Relaxed point defects in MgB12C2 (Pm)

Each is one defect in a periodic cell, named by the atoms that it adds and removes. Nearby atoms may have rearranged, and its site needn't be the most stable one. Unless it was free, the lattice is the bulk crystal's, which may come from another functional.

Mg in place of one B atom (B95C16Mg9, charge -1), loosely relaxed in r2SCAN:
120
Lattice="-4.6487 0 -9.4086 -10.7283 0 0.0595 -5.3641 9.413 0.0298" pbc="T T T"
B -15.606 1.521 -9.087
B -10.253 1.489 -9.109
B -15.609 3.221 -9.115
B -10.243 3.2 -9.127
B -15.603 6.214 -9.095
B -10.246 6.165 -9.14
B -15.616 7.93 -9.079
B -10.202 7.892 -9.117
B -11.744 0.911 -8.365
B -6.29 0.922 -8.35
B -11.706 3.78 -8.371
B -6.346 3.803 -8.402
B -11.722 5.606 -8.372
Mg -13.766 4.667 -8.312
Mg -8.37 4.67 -8.316
B -17.064 5.626 -8.34
B -17.13 8.508 -8.334
B -11.63 8.52 -8.329
Mg -8.312 0.032 -8.192
Mg -13.925 0.196 -8.182
B -7.399 2.331 -7.94
B -12.777 2.392 -7.914
B -9.205 6.931 -7.861
B -18.131 7.028 -7.883
B -12.741 7.067 -7.905
B -9.224 2.343 -7.844
B -14.59 2.427 -7.832
B -14.581 7.077 -7.814
B -10.272 0.906 -7.385
B -10.257 3.77 -7.393
B -10.262 5.531 -7.396
B -15.61 5.631 -7.358
B -10.139 8.314 -7.395
B -15.636 8.517 -7.358
B -15.614 3.834 -7.345
B -6.39 1.535 -6.707
B -6.404 3.236 -6.684
B -11.751 6.166 -6.651
B -11.761 1.494 -6.648
B -11.751 3.211 -6.65
B -17.107 6.204 -6.621
B -17.127 7.926 -6.622
B -11.695 7.897 -6.648
B -4.84 2.446 -6.365
B -10.195 2.345 -6.307
B -10.171 6.938 -6.324
B -15.556 7.072 -6.28
Mg -4.698 0.291 -5.822
C -7.169 4.038 -5.571
C -7.153 5.409 -5.558
C -12.513 0.692 -5.513
C -7.109 0.702 -5.549
C -12.516 4.013 -5.524
C -12.519 5.382 -5.526
C -17.879 8.731 -5.487
C -12.443 8.733 -5.504
B -9.451 2.352 -4.772
B -4.116 2.418 -4.792
B -9.461 7.026 -4.764
B -14.811 7.071 -4.744
B -13.268 1.505 -4.374
B -7.885 1.489 -4.422
B -13.272 3.218 -4.38
B -7.909 3.217 -4.427
B -13.268 6.206 -4.393
B -7.903 6.206 -4.411
B -13.235 7.934 -4.393
B -7.906 7.921 -4.411
B -9.373 0.921 -3.68
B -4.027 0.95 -3.673
B -9.376 3.79 -3.664
B -4.01 3.807 -3.67
Mg -6.06 4.711 -3.673
B -14.732 8.5 -3.652
B -9.396 8.482 -3.67
Mg -11.419 4.706 -3.583
B -14.743 5.635 -3.633
B -9.37 5.619 -3.648
Mg -11.393 0.004 -3.493
B -10.426 2.358 -3.213
B -5.072 2.381 -3.222
B -10.432 7.048 -3.203
B -15.787 7.067 -3.183
B -12.255 2.357 -3.102
B -6.897 2.359 -3.141
B -12.259 7.06 -3.109
B -6.888 7.068 -3.134
Mg -5.92 0.003 -2.754
B -7.951 0.927 -2.689
B -2.562 0.916 -2.703
B -7.923 3.803 -2.672
B -7.913 5.622 -2.664
B -13.311 8.496 -2.659
B -7.929 8.513 -2.678
B -13.284 3.803 -2.631
B -13.29 5.621 -2.639
B -4.047 1.505 -1.956
B -4.047 3.223 -1.96
B -9.435 1.497 -1.941
B -9.434 3.229 -1.947
B -14.796 6.195 -1.915
B -9.412 6.199 -1.936
B -14.791 7.929 -1.909
B -9.412 7.919 -1.933
B -7.881 2.359 -1.591
B -2.486 2.353 -1.61
B -13.239 7.059 -1.56
B -7.851 7.071 -1.585
C -4.833 4.007 -0.855
C -4.85 5.375 -0.872
C -10.215 0.698 -0.827
C -4.824 0.692 -0.831
C -10.224 4.037 -0.845
C -10.2 5.409 -0.83
C -15.552 8.732 -0.793
C -10.193 8.726 -0.803
B -7.153 2.348 -0.05
B -1.769 2.324 -0.073
B -12.515 7.068 -0.018
B -7.125 7.074 -0.038

Mg in place of one B atom (B95C16Mg9, charge +2, atomic moments summing to 0.6 μB), loosely relaxed in r2SCAN:
120
Lattice="-4.6487 0 -9.4086 -10.7283 0 0.0595 -5.3641 9.413 0.0298" pbc="T T T"
B -15.563 1.551 -9.197
B -10.246 3.202 -9.151
B -15.637 3.253 -9.168
B -10.247 6.181 -9.164
B -10.207 7.909 -9.171
B -10.233 1.484 -9.122
B -15.591 6.21 -9.102
B -15.591 7.931 -9.083
Mg -13.826 0.115 -8.378
B -11.727 0.91 -8.393
B -6.271 0.939 -8.381
B -11.708 3.795 -8.39
B -6.351 3.805 -8.419
Mg -8.384 4.69 -8.382
B -17.066 5.621 -8.356
B -11.719 5.643 -8.386
B -17.106 8.5 -8.359
B -11.638 8.561 -8.363
Mg -13.756 4.715 -8.326
B -14.603 2.394 -7.965
B -9.238 2.334 -7.866
B -12.773 2.358 -7.933
B -7.394 2.358 -7.934
B -18.118 7.037 -7.908
B -9.185 6.968 -7.889
B -12.753 7.083 -7.918
B -14.589 7.082 -7.819
Mg -8.232 0.014 -7.52
B -10.209 8.278 -7.457
B -10.292 0.912 -7.402
B -15.615 3.78 -7.376
B -10.255 3.78 -7.4
B -15.615 5.622 -7.352
B -10.258 5.559 -7.402
B -15.656 8.51 -7.37
B -11.781 1.495 -6.669
B -11.769 3.218 -6.669
B -6.457 3.276 -6.716
B -11.755 6.174 -6.662
B -11.724 7.9 -6.655
B -6.447 1.579 -6.639
B -17.12 6.2 -6.632
B -17.14 7.923 -6.639
B -10.214 2.352 -6.317
B -4.95 2.401 -6.342
B -10.174 6.972 -6.31
B -15.569 7.069 -6.281
Mg -4.782 0.167 -5.655
C -12.563 0.689 -5.559
C -12.539 4.018 -5.554
C -7.194 4.061 -5.582
C -7.175 5.426 -5.569
C -7.157 0.701 -5.54
C -12.532 5.387 -5.545
C -17.927 8.726 -5.529
C -12.473 8.732 -5.506
B -9.468 2.364 -4.788
B -4.116 2.359 -4.797
B -14.82 7.068 -4.755
B -9.472 7.048 -4.749
B -13.286 1.498 -4.398
B -7.912 1.505 -4.424
B -13.289 3.214 -4.412
B -7.924 3.231 -4.443
B -13.276 6.201 -4.408
B -7.916 6.217 -4.422
B -13.248 7.922 -4.396
B -7.921 7.929 -4.421
B -9.39 0.922 -3.703
B -4.042 0.938 -3.657
B -9.389 3.802 -3.681
B -4.029 3.802 -3.702
Mg -6.069 4.726 -3.653
B -14.75 5.63 -3.655
B -9.383 5.625 -3.657
B -14.742 8.502 -3.668
Mg -11.415 -0.001 -3.601
Mg -11.429 4.708 -3.616
B -9.41 8.486 -3.645
B -10.441 2.364 -3.239
B -6.906 2.359 -3.161
B -5.09 2.367 -3.233
B -15.796 7.068 -3.203
B -10.444 7.053 -3.194
B -6.889 7.073 -3.154
B -12.26 2.357 -3.133
B -12.26 7.061 -3.123
B -7.958 0.924 -2.717
B -2.556 0.91 -2.72
B -13.291 3.8 -2.656
B -7.932 3.808 -2.691
B -13.296 5.615 -2.661
B -7.92 5.625 -2.68
B -13.314 8.5 -2.683
B -7.921 8.52 -2.691
Mg -11.293 9.411 -2.561
B -9.442 1.506 -1.99
B -4.043 1.499 -1.952
B -9.442 3.236 -1.972
B -4.06 3.22 -1.982
B -14.8 6.195 -1.939
B -9.408 6.209 -1.945
B -14.791 7.922 -1.941
B -9.4 7.927 -1.924
B -2.493 2.337 -1.641
B -7.887 2.359 -1.618
B -13.238 7.056 -1.581
B -7.847 7.083 -1.61
C -10.221 0.693 -0.901
C -4.844 4.014 -0.879
C -10.219 4.056 -0.87
C -4.854 5.383 -0.895
C -4.78 0.688 -0.804
C -10.184 5.422 -0.839
C -15.555 8.736 -0.842
C -10.144 8.728 -0.772
B -7.148 2.343 -0.083
B -1.738 2.349 -0.103
B -7.127 7.096 -0.073
B -12.498 7.061 -0.045

Mg in place of one B atom (B95C16Mg9, charge +4, atomic moments summing to 0.6 μB), loosely relaxed in r2SCAN:
120
Lattice="-4.6487 0 -9.4086 -10.7283 0 0.0595 -5.3641 9.413 0.0298" pbc="T T T"
B -15.606 1.543 -9.227
B -10.253 6.181 -9.18
B -10.216 7.914 -9.185
B -10.219 1.487 -9.115
B -10.231 3.206 -9.145
B -15.625 3.257 -9.14
B -15.594 6.208 -9.105
B -15.589 7.932 -9.086
B -6.37 0.933 -8.466
Mg -13.786 0.091 -8.385
B -11.716 0.921 -8.394
B -11.684 3.816 -8.376
B -6.351 3.807 -8.417
Mg -8.386 4.699 -8.399
B -17.07 5.624 -8.36
B -11.72 5.669 -8.388
B -17.098 8.503 -8.367
B -11.673 8.575 -8.395
Mg -13.745 4.749 -8.326
B -7.398 2.355 -7.953
B -14.586 2.433 -7.931
B -12.762 2.361 -7.926
B -18.115 7.038 -7.918
B -9.18 6.988 -7.898
B -12.768 7.081 -7.928
B -9.241 2.338 -7.849
B -14.602 7.083 -7.819
B -10.263 8.237 -7.495
Mg -13.63 9.411 -7.478
B -10.295 0.914 -7.392
B -15.615 3.807 -7.377
B -10.241 3.78 -7.378
B -15.622 5.634 -7.354
B -10.26 5.557 -7.397
B -15.667 8.511 -7.367
B -11.782 1.499 -6.664
B -11.765 3.225 -6.657
B -6.435 3.285 -6.713
B -11.766 6.177 -6.666
B -11.742 7.909 -6.659
B -6.455 1.581 -6.647
B -17.127 6.198 -6.631
B -17.156 7.924 -6.645
B -10.212 2.35 -6.3
B -4.916 2.454 -6.32
B -10.18 6.994 -6.305
B -15.58 7.071 -6.278
Mg -4.735 0.138 -5.631
C -12.582 0.69 -5.571
C -12.541 4.023 -5.553
C -7.188 4.049 -5.571
C -7.182 5.415 -5.576
C -7.123 0.69 -5.542
C -12.538 5.394 -5.546
C -17.954 8.722 -5.545
C -12.477 8.727 -5.507
B -4.108 2.349 -4.776
B -9.456 2.353 -4.778
B -14.827 7.068 -4.757
B -9.482 7.044 -4.739
B -13.284 1.495 -4.397
B -7.893 1.504 -4.417
B -13.283 3.215 -4.41
B -7.912 3.222 -4.431
B -13.281 6.201 -4.41
B -7.927 6.208 -4.431
B -13.259 7.92 -4.4
B -7.928 7.923 -4.426
B -9.382 0.915 -3.695
B -9.382 3.795 -3.676
B -4.023 3.806 -3.701
B -14.752 5.628 -3.66
B -9.388 5.618 -3.657
B -14.745 8.502 -3.67
B -4.04 0.935 -3.643
Mg -11.426 4.707 -3.622
Mg -6.066 4.725 -3.635
B -9.412 8.483 -3.633
Mg -16.781 9.407 -3.621
B -10.433 2.356 -3.231
B -6.894 2.354 -3.151
B -5.087 2.362 -3.217
B -15.802 7.065 -3.21
B -10.45 7.051 -3.188
B -6.889 7.067 -3.164
B -12.247 2.354 -3.137
B -12.263 7.065 -3.128
B -7.948 0.917 -2.71
B -2.546 0.903 -2.719
B -13.281 3.802 -2.657
B -7.925 3.805 -2.685
B -13.298 5.613 -2.668
B -7.923 5.615 -2.683
B -13.316 8.501 -2.685
B -7.914 8.512 -2.694
Mg -11.293 9.405 -2.527
B -9.423 1.508 -1.974
B -9.428 3.23 -1.964
B -4.052 3.221 -1.976
B -14.801 7.917 -1.956
B -4.034 1.495 -1.944
B -14.803 6.192 -1.947
B -9.416 6.199 -1.948
B -9.399 7.922 -1.918
B -2.481 2.338 -1.659
B -7.873 2.359 -1.613
B -13.246 7.055 -1.585
B -7.851 7.077 -1.625
C -10.218 0.684 -0.879
C -10.202 4.042 -0.861
C -4.832 4.016 -0.876
C -4.853 5.386 -0.902
C -15.56 8.731 -0.855
C -4.761 0.688 -0.789
C -10.185 5.41 -0.833
C -10.13 8.727 -0.763
B -7.13 2.355 -0.085
B -1.776 2.372 -0.096
B -12.497 7.062 -0.055
B -7.141 7.084 -0.088

Mg in place of one C atom (B96C15Mg9, charge +2), loosely relaxed in r2SCAN:
120
Lattice="-4.6487 0 -9.4086 -10.7283 0 0.0595 -5.3641 9.413 0.0298" pbc="T T T"
B -10.253 1.502 -9.171
B -15.568 1.483 -9.066
B -15.593 3.196 -9.081
B -10.235 3.231 -9.133
B -15.6 6.179 -9.104
B -10.227 6.215 -9.109
B -15.617 7.909 -9.14
B -10.202 7.928 -9.096
Mg -13.725 9.411 -8.469
B -11.752 0.917 -8.419
B -6.332 0.896 -8.404
B -6.348 3.748 -8.368
B -11.698 3.815 -8.351
B -17.117 8.493 -8.389
B -11.695 8.516 -8.376
Mg -13.749 4.691 -8.299
Mg -8.385 4.722 -8.324
B -17.063 5.595 -8.322
B -11.711 5.663 -8.338
B -9.213 2.35 -7.878
B -7.4 2.299 -7.922
B -12.762 2.368 -7.913
B -18.127 7.045 -7.883
B -12.765 7.114 -7.893
B -14.586 2.343 -7.796
B -14.577 7.061 -7.846
B -9.222 7.069 -7.826
Mg -13.593 -0.001 -7.452
B -10.281 0.937 -7.487
B -15.646 8.476 -7.457
B -4.897 0.898 -7.407
B -10.241 3.817 -7.368
B -10.261 8.517 -7.378
B -15.622 3.76 -7.32
B -15.604 5.596 -7.339
B -10.259 5.654 -7.348
B -11.743 1.503 -6.666
B -6.41 1.345 -6.639
B -6.406 3.139 -6.642
B -11.737 3.234 -6.643
B -17.101 6.179 -6.615
B -11.772 6.277 -6.612
B -17.108 7.91 -6.637
B -11.776 8.078 -6.602
B -10.178 2.34 -6.328
B -4.838 2.303 -6.298
B -15.544 7.07 -6.297
B -10.203 7.112 -6.267
C -7.153 3.993 -5.564
C -7.136 5.365 -5.556
Mg -14.831 9.41 -5.616
C -12.464 0.686 -5.51
C -12.499 4.048 -5.525
C -12.515 5.42 -5.533
C -17.829 8.725 -5.48
C -12.602 9.405 -5.52
B -9.44 2.306 -4.758
B -4.061 2.342 -4.79
B -9.426 7.069 -4.76
B -14.807 7.102 -4.727
B -7.855 1.366 -4.427
B -13.221 1.492 -4.384
B -7.877 3.144 -4.448
B -13.246 3.22 -4.393
B -7.883 6.189 -4.423
B -13.244 6.264 -4.418
B -7.857 7.917 -4.414
B -13.225 8.037 -4.392
B -3.975 0.914 -3.705
B -9.355 3.759 -3.679
B -9.353 5.61 -3.675
B -9.339 8.495 -3.675
Mg -11.362 9.408 -3.673
B -9.375 0.914 -3.589
B -14.716 3.8 -3.645
Mg -11.394 4.712 -3.6
Mg -6.031 4.696 -3.633
B -14.721 5.648 -3.647
B -14.74 8.494 -3.56
B -10.412 2.35 -3.188
B -6.846 2.316 -3.157
B -5.034 2.351 -3.248
B -15.777 7.06 -3.157
B -10.398 7.06 -3.217
B -12.232 2.348 -3.111
B -12.213 7.091 -3.126
B -6.868 7.06 -3.139
B -2.556 0.919 -2.72
B -13.264 3.811 -2.651
B -7.897 3.772 -2.697
B -13.261 5.639 -2.666
B -7.902 5.601 -2.681
B -7.92 8.492 -2.69
Mg -11.262 0 -2.579
B -7.868 0.89 -2.647
B -13.234 8.519 -2.617
B -4.046 1.498 -1.987
B -4.045 3.233 -1.98
B -9.411 7.913 -1.957
B -9.369 1.493 -1.9
B -9.396 3.211 -1.942
B -14.76 6.2 -1.911
B -9.411 6.18 -1.95
B -14.733 7.918 -1.869
B -7.828 2.358 -1.607
B -2.489 2.358 -1.62
B -13.193 7.052 -1.576
B -7.855 7.053 -1.589
C -4.854 0.687 -0.903
C -4.827 4.032 -0.864
C -10.218 8.725 -0.874
C -10.122 0.685 -0.756
C -10.181 4.007 -0.821
C -10.191 5.378 -0.834
C -4.812 5.403 -0.848
C -15.486 8.727 -0.726
B -1.759 2.337 -0.076
B -7.144 2.376 -0.061
B -12.509 7.035 -0.032
B -7.122 7.074 -0.046

Mg in place of one C atom (B96C15Mg9, charge +4), loosely relaxed in r2SCAN:
120
Lattice="-4.6487 0 -9.4086 -10.7283 0 0.0595 -5.3641 9.413 0.0298" pbc="T T T"
B -10.219 1.509 -9.159
B -15.558 1.484 -9.053
B -15.585 3.196 -9.083
B -10.214 3.235 -9.135
B -15.581 6.173 -9.104
B -10.22 6.21 -9.115
B -15.585 7.9 -9.129
B -10.193 7.919 -9.089
Mg -8.352 0 -8.443
B -11.707 0.917 -8.427
B -6.316 0.886 -8.396
B -6.335 3.749 -8.375
B -11.686 3.813 -8.364
B -11.7 5.653 -8.355
B -17.072 8.49 -8.397
B -11.686 8.515 -8.37
Mg -13.739 4.687 -8.3
Mg -8.372 4.719 -8.339
B -17.053 5.593 -8.336
B -7.398 2.3 -7.916
B -12.75 2.365 -7.929
B -9.197 2.353 -7.863
B -18.115 7.043 -7.9
B -12.762 7.105 -7.896
Mg -19.029 9.409 -7.897
B -14.579 2.343 -7.794
B -14.565 7.053 -7.834
B -9.212 7.061 -7.827
B -10.249 0.939 -7.468
B -4.882 0.89 -7.387
B -10.23 3.816 -7.369
B -10.249 5.639 -7.36
B -15.614 8.469 -7.437
B -10.24 8.513 -7.358
B -15.614 3.764 -7.323
B -15.6 5.589 -7.34
B -11.76 1.505 -6.694
B -11.736 3.234 -6.654
B -17.125 7.903 -6.663
B -6.401 1.33 -6.612
B -6.397 3.15 -6.644
B -17.103 6.174 -6.627
B -11.759 6.244 -6.625
B -11.738 8.014 -6.633
B -10.173 2.342 -6.33
B -4.822 2.32 -6.302
B -15.541 7.064 -6.301
B -10.189 7.084 -6.27
C -12.517 0.688 -5.554
C -7.152 3.99 -5.571
C -7.146 5.367 -5.57
C -7.148 0.165 -5.502
C -12.509 4.04 -5.543
C -12.516 5.412 -5.548
C -17.882 8.722 -5.527
Mg -10.312 0.003 -5.418
B -9.434 2.296 -4.769
B -4.08 2.356 -4.788
B -9.44 7.058 -4.762
B -14.793 7.126 -4.749
B -7.872 3.145 -4.455
B -7.833 1.334 -4.439
B -13.25 1.49 -4.414
B -13.252 3.221 -4.408
B -7.886 6.188 -4.438
B -13.233 6.272 -4.442
B -7.883 7.919 -4.443
B -13.201 8.064 -4.41
B -4.017 0.922 -3.742
B -14.716 3.811 -3.654
B -9.349 3.753 -3.68
B -9.351 5.601 -3.681
B -14.715 5.662 -3.662
B -9.376 8.491 -3.71
B -9.371 0.91 -3.585
Mg -11.391 4.705 -3.619
Mg -6.027 4.708 -3.634
B -14.729 8.503 -3.57
B -5.039 2.363 -3.255
B -10.413 2.337 -3.183
B -6.84 2.32 -3.169
B -10.401 7.049 -3.227
B -15.773 7.073 -3.165
B -12.201 7.1 -3.154
B -6.869 7.074 -3.167
B -12.235 2.336 -3.137
Mg -5.859 0.007 -2.81
B -2.567 0.913 -2.757
B -7.902 0.896 -2.66
B -13.257 3.811 -2.662
B -7.898 3.775 -2.704
B -13.258 5.644 -2.685
B -7.896 5.602 -2.691
B -7.93 8.497 -2.728
B -13.255 8.517 -2.639
Mg -16.652 9.409 -2.424
B -4.032 1.51 -1.995
B -4.038 3.243 -1.985
B -9.403 6.172 -1.955
B -9.396 7.903 -1.969
B -9.373 1.503 -1.891
B -9.396 3.217 -1.945
B -14.754 6.198 -1.923
B -14.731 7.911 -1.872
B -7.828 2.361 -1.615
B -2.486 2.353 -1.634
B -13.186 7.054 -1.59
B -7.847 7.06 -1.607
C -4.811 0.691 -0.88
C -4.811 4.037 -0.866
C -4.806 5.406 -0.858
C -10.175 8.718 -0.852
C -10.176 4.007 -0.824
C -10.177 5.377 -0.834
C -10.092 0.686 -0.733
C -15.457 8.721 -0.708
B -1.745 2.323 -0.075
B -7.112 2.372 -0.074
B -7.115 7.078 -0.053
B -12.481 7.034 -0.047

Mg in place of one C atom (B96C15Mg9, charge +3, atomic moments summing to 0.5 μB), relaxed in r2SCAN:
120
Lattice="-4.6487 0 -9.4086 -10.7283 0 0.0595 -5.3641 9.413 0.0298" pbc="T T T"
B -10.232 1.508 -9.164
B -15.557 1.485 -9.065
B -15.587 3.197 -9.088
B -10.222 3.234 -9.138
B -15.588 6.177 -9.109
B -10.223 6.216 -9.116
B -15.597 7.904 -9.135
B -10.193 7.927 -9.094
B -11.732 0.916 -8.434
B -6.324 0.894 -8.41
B -6.341 3.748 -8.379
B -11.691 3.816 -8.364
B -17.096 8.495 -8.403
B -11.688 8.519 -8.379
Mg -13.718 9.411 -8.402
Mg -13.742 4.69 -8.304
Mg -8.378 4.723 -8.331
B -17.057 5.594 -8.335
B -11.705 5.664 -8.349
B -7.395 2.299 -7.926
B -12.756 2.368 -7.932
B -9.204 2.353 -7.873
B -18.121 7.046 -7.9
B -12.761 7.115 -7.895
B -14.581 2.344 -7.799
B -14.568 7.058 -7.842
B -9.218 7.069 -7.829
Mg -13.6 0 -7.558
B -10.26 0.938 -7.481
B -15.624 8.474 -7.452
B -4.889 0.897 -7.408
B -10.237 3.822 -7.374
B -10.255 5.651 -7.357
B -10.254 8.518 -7.378
B -15.617 3.763 -7.328
B -15.601 5.591 -7.346
B -11.749 1.514 -6.691
B -6.398 3.147 -6.652
B -11.735 3.241 -6.656
B -17.113 7.899 -6.662
B -6.391 1.359 -6.648
B -17.1 6.173 -6.627
B -11.765 6.268 -6.622
B -11.759 8.063 -6.612
B -10.174 2.347 -6.334
B -4.835 2.31 -6.301
B -15.539 7.065 -6.304
B -10.202 7.105 -6.27
C -7.152 3.991 -5.576
C -7.141 5.363 -5.57
C -12.49 0.69 -5.535
C -12.505 4.048 -5.541
C -12.516 5.42 -5.546
C -17.856 8.721 -5.506
C -12.53 9.401 -5.483
Mg -15.597 9.411 -5.411
B -9.424 2.285 -4.776
B -4.07 2.35 -4.797
B -9.435 7.061 -4.767
B -14.791 7.123 -4.744
B -7.869 3.13 -4.466
B -7.839 1.331 -4.446
B -13.238 1.495 -4.402
B -13.251 3.223 -4.408
B -7.888 6.186 -4.439
B -13.235 6.279 -4.436
B -7.874 7.915 -4.432
B -13.207 8.075 -4.412
B -4.002 0.91 -3.739
B -9.349 3.748 -3.69
B -14.712 3.809 -3.653
B -9.348 5.601 -3.684
B -14.714 5.659 -3.66
B -9.366 8.499 -3.707
B -9.369 0.91 -3.594
Mg -11.391 4.707 -3.621
Mg -6.027 4.702 -3.649
B -14.735 8.497 -3.563
B -5.034 2.356 -3.26
B -10.41 2.342 -3.195
B -6.843 2.306 -3.181
B -15.775 7.065 -3.163
B -12.209 7.101 -3.151
B -10.398 7.054 -3.23
B -6.867 7.067 -3.159
B -12.231 2.342 -3.131
B -2.559 0.917 -2.752
Mg -11.23 9.412 -2.825
B -7.896 0.895 -2.669
B -13.258 3.814 -2.664
B -7.893 3.765 -2.713
B -13.255 5.645 -2.683
B -7.895 5.597 -2.695
B -7.923 8.493 -2.72
B -13.261 8.513 -2.637
Mg -16.641 9.412 -2.434
B -4.028 1.509 -1.999
B -9.393 3.213 -1.951
B -4.037 3.239 -1.99
B -9.403 6.172 -1.96
B -9.393 7.901 -1.968
B -9.37 1.499 -1.898
B -14.756 6.196 -1.921
B -14.734 7.91 -1.868
B -7.825 2.356 -1.619
B -2.477 2.356 -1.635
B -13.19 7.052 -1.588
B -7.842 7.054 -1.605
C -4.817 0.692 -0.887
C -4.815 4.034 -0.869
C -4.808 5.404 -0.855
C -10.182 8.72 -0.858
C -10.175 4.008 -0.829
C -10.18 5.378 -0.839
C -10.095 0.686 -0.74
C -15.459 8.725 -0.711
B -1.752 2.332 -0.086
B -7.129 2.375 -0.075
B -7.117 7.081 -0.054
B -12.495 7.037 -0.046

B in place of one C atom (B97C15Mg8, charge +3), loosely relaxed in r2SCAN:
120
Lattice="-4.6487 0 -9.4086 -10.7283 0 0.0595 -5.3641 9.413 0.0298" pbc="T T T"
B -15.607 1.483 -9.09
B -10.231 1.491 -9.105
B -15.618 3.201 -9.069
B -10.237 3.207 -9.129
B -15.607 6.191 -9.088
B -10.232 6.186 -9.146
B -15.597 7.913 -9.08
B -10.228 7.904 -9.149
B -11.7 0.908 -8.354
B -6.349 0.886 -8.405
B -11.705 3.78 -8.369
B -6.351 3.783 -8.376
Mg -8.388 4.697 -8.39
B -11.7 5.591 -8.393
B -11.693 8.483 -8.395
Mg -13.75 4.687 -8.309
B -17.076 5.616 -8.324
B -17.065 8.497 -8.329
Mg -19.1 9.409 -8.308
Mg -13.75 9.382 -8.263
B -12.759 2.343 -7.897
B -7.418 2.337 -7.925
B -12.763 7.021 -7.939
B -9.205 7.048 -7.871
B -18.122 7.057 -7.876
B -14.583 2.341 -7.806
B -9.223 2.349 -7.836
B -14.579 7.042 -7.813
B -10.248 0.912 -7.36
B -4.876 0.875 -7.402
B -10.241 3.791 -7.38
B -10.235 5.589 -7.404
B -10.224 8.48 -7.398
B -15.616 3.789 -7.329
B -15.615 5.606 -7.332
B -15.61 8.493 -7.333
B -6.331 1.524 -6.758
B -11.732 6.142 -6.676
B -11.716 7.849 -6.689
B -11.753 1.486 -6.636
B -11.753 3.218 -6.643
B -6.399 3.222 -6.639
B -17.119 6.194 -6.609
B -17.119 7.926 -6.607
B -4.819 2.335 -6.316
B -10.187 2.359 -6.294
B -10.149 7.01 -6.33
B -15.552 7.056 -6.28
C -12.45 8.632 -5.665
C -12.531 0.691 -5.526
C -12.53 4.015 -5.534
C -7.164 4.03 -5.536
C -12.519 5.392 -5.542
C -7.165 5.4 -5.55
C -17.898 8.728 -5.502
B -7.344 0.559 -5.372
B -4.118 2.357 -4.775
B -9.492 7.066 -4.754
B -9.497 2.402 -4.739
B -14.85 7.074 -4.738
B -13.292 1.49 -4.39
B -13.288 3.216 -4.393
B -7.932 3.264 -4.386
B -13.268 6.21 -4.423
B -7.927 6.205 -4.422
B -7.933 7.932 -4.427
B -13.276 7.953 -4.399
B -7.945 1.587 -4.334
B -4.061 0.921 -3.713
B -4.029 3.804 -3.703
B -14.755 5.64 -3.653
B -9.408 5.635 -3.66
B -14.759 8.522 -3.652
B -9.427 8.503 -3.688
Mg -11.445 0.007 -3.578
B -9.417 0.945 -3.65
B -9.404 3.816 -3.634
Mg -11.438 4.71 -3.574
Mg -6.062 4.725 -3.559
B -10.46 2.369 -3.185
B -5.086 2.371 -3.236
B -15.807 7.073 -3.183
B -10.451 7.066 -3.209
B -6.909 7.074 -3.153
B -12.273 2.358 -3.111
B -6.905 2.384 -3.106
B -12.253 7.08 -3.121
Mg -5.913 0.019 -2.752
B -7.967 0.937 -2.651
B -2.582 0.914 -2.709
B -13.299 5.63 -2.651
B -7.946 5.627 -2.663
B -13.321 8.525 -2.663
B -7.949 8.516 -2.682
B -13.304 3.813 -2.644
B -7.949 3.826 -2.639
B -4.058 1.504 -1.969
B -4.069 3.231 -1.979
B -9.454 1.513 -1.919
B -9.451 3.232 -1.923
B -14.8 6.202 -1.933
B -9.444 6.198 -1.932
B -14.804 7.931 -1.928
B -9.428 7.923 -1.944
B -7.893 2.374 -1.572
B -2.514 2.36 -1.626
B -13.251 7.072 -1.578
B -7.889 7.073 -1.608
C -4.847 4.017 -0.872
C -4.847 5.387 -0.883
C -10.215 0.685 -0.825
C -4.822 0.693 -0.833
C -10.225 4.024 -0.813
C -10.216 5.392 -0.816
C -15.574 8.729 -0.816
C -10.189 8.724 -0.808
B -1.784 2.346 -0.078
B -7.126 7.038 -0.065
B -7.136 2.341 -0.039
B -12.498 7.062 -0.024
